Relaxed structures: P-3m1 Ba5Ta4O15(0001) on P63/mmc MoSe2(0001)

1 cell of Ba5Ta4O15(0001) on 3 of MoSe2(0001), with [2-1-10] along [1-100]; the film is strained by −0.8% and −0.8% in the plane and +0.8% along its normal. The learned potential PET-MAD placed the film on the substrate, for up to three pairs of terminations. DFT then relaxed up to 6 Å on each side of the interface, with the rest of the substrate held and the rest of the film rigid, and the same atoms of each slab alone.

The interface (10 Ba, 12 Mo, 30 O, 24 Se and 8 Ta atoms), relaxed in r2SCAN+rVV10:
84
Lattice="0 5.733 0 -4.9649 -2.8665 0 0 0 61.44" pbc="T T F"
Se -4.96 0.955 6.759
Se -1.65 0.955 6.759
Se -3.305 3.822 6.759
Mo -4.962 -0.956 8.414
Mo -3.307 1.91 8.414
Mo -1.652 4.777 8.414
Se -4.963 0.954 10.062
Se -1.653 0.954 10.062
Se -3.308 3.821 10.062
Se -1.655 -0.956 13.347
Se -3.31 1.911 13.347
Se 0 1.911 13.347
Mo -3.31 -1.911 15.007
Mo -1.655 0.955 15.007
Mo 0 3.822 15.007
Se -1.655 -0.956 16.666
Se -3.31 1.911 16.666
Se 0 1.911 16.666
Se -3.31 -1.911 19.91
Se -1.655 0.955 19.91
Se 0 3.822 19.91
Mo -1.655 -0.956 21.57
Mo -3.31 1.911 21.57
Mo 0 1.911 21.57
Se -3.31 -1.911 23.229
Se -1.655 0.955 23.229
Se 0 3.822 23.229
Se -4.962 -0.953 26.494
Se -1.653 -0.954 26.494
Se -3.308 1.914 26.494
Mo -1.653 0.958 28.148
Mo -3.307 -1.908 28.153
Mo -4.963 0.959 28.152
Se -4.955 -0.949 29.806
Se -3.314 1.918 29.807
Se -1.653 4.773 29.809
Ba -1.645 0.987 32.796
O -3.995 -0.325 33.1
O -4.298 2.477 33.1
O -1.609 3.68 33.102
Ta -4.955 0.989 33.958
Ba -3.3 -1.877 35.135
O -0.867 -0.444 35.431
O -3.276 1.032 35.431
O -0.792 2.38 35.431
Ta -1.646 0.989 36.483
O -4.954 -1.878 37.705
O -2.472 -0.445 37.705
Ba -4.956 0.99 37.706
O -2.471 2.423 37.705
Ta -3.302 -1.877 38.936
O -4.119 -0.451 39.971
O -4.125 2.433 39.971
O -1.655 3.851 39.971
Ba -1.646 0.991 40.22
Ta -4.957 0.99 41.427
O -0.854 -0.484 42.294
O -3.319 1.039 42.292
O -0.764 2.413 42.293
Ba -3.302 -1.875 42.84
Ba -1.646 0.989 44.447
O -4.092 -0.401 44.993
O -4.183 2.433 44.993
O -1.627 3.804 44.991
Ta -4.956 0.99 45.859
Ba -3.301 -1.876 47.067
O -0.827 -0.436 47.316
O -3.289 0.993 47.314
O -0.819 2.41 47.314
Ta -1.646 0.99 48.349
O -4.954 -1.878 49.581
O -2.472 -0.445 49.58
Ba -4.956 0.99 49.581
O -2.471 2.423 49.581
Ta -3.302 -1.876 50.814
O -4.066 -0.435 51.857
O -4.17 2.47 51.853
O -1.67 3.796 51.859
Ba -1.645 0.993 52.156
Ta -4.957 0.994 53.33
O -3.34 1.213 54.182
O -0.6 2.346 54.182
O -0.993 5.143 54.187
Ba -3.302 -1.865 54.584

The strained slab of P-3m1 Ba5Ta4O15(0001) alone (10 Ba, 30 O and 8 Ta atoms), relaxed in r2SCAN+rVV10:
48
Lattice="0 5.733 0 -4.9649 -2.8665 0 0 0 35.84" pbc="T T F"
Ba -1.642 1.003 7.05
O -3.968 -0.292 7.379
O -4.324 2.502 7.377
O -1.601 3.663 7.378
Ta -4.952 1.003 8.239
Ba -3.297 -1.864 9.414
O -0.872 -0.436 9.706
O -3.273 1.053 9.706
O -0.783 2.387 9.706
Ta -1.643 1.002 10.76
O -4.951 -1.867 11.981
O -2.469 -0.434 11.981
Ba -4.953 1.002 11.982
O -2.469 2.434 11.981
Ta -3.299 -1.865 13.213
O -4.116 -0.439 14.248
O -4.122 2.445 14.247
O -1.652 3.862 14.247
Ba -1.643 1.002 14.496
Ta -4.954 1.002 15.704
O -0.851 -0.473 16.57
O -3.316 1.051 16.568
O -0.761 2.425 16.569
Ba -3.299 -1.863 17.117
Ba -1.643 1.001 18.724
O -4.089 -0.39 19.269
O -4.18 2.445 19.269
O -1.624 3.815 19.267
Ta -4.953 1.001 20.135
Ba -3.298 -1.865 21.343
O -0.824 -0.425 21.592
O -3.287 1.005 21.591
O -0.816 2.422 21.59
Ta -1.643 1.001 22.625
O -4.951 -1.867 23.857
O -2.469 -0.434 23.857
Ba -4.953 1.002 23.858
O -2.469 2.434 23.857
Ta -3.299 -1.865 25.09
O -4.063 -0.424 26.133
O -4.167 2.482 26.129
O -1.667 3.807 26.135
Ba -1.642 1.005 26.432
Ta -4.954 1.005 27.606
O -3.337 1.225 28.459
O -0.597 2.358 28.458
O -0.99 5.155 28.464
Ba -3.299 -1.854 28.86
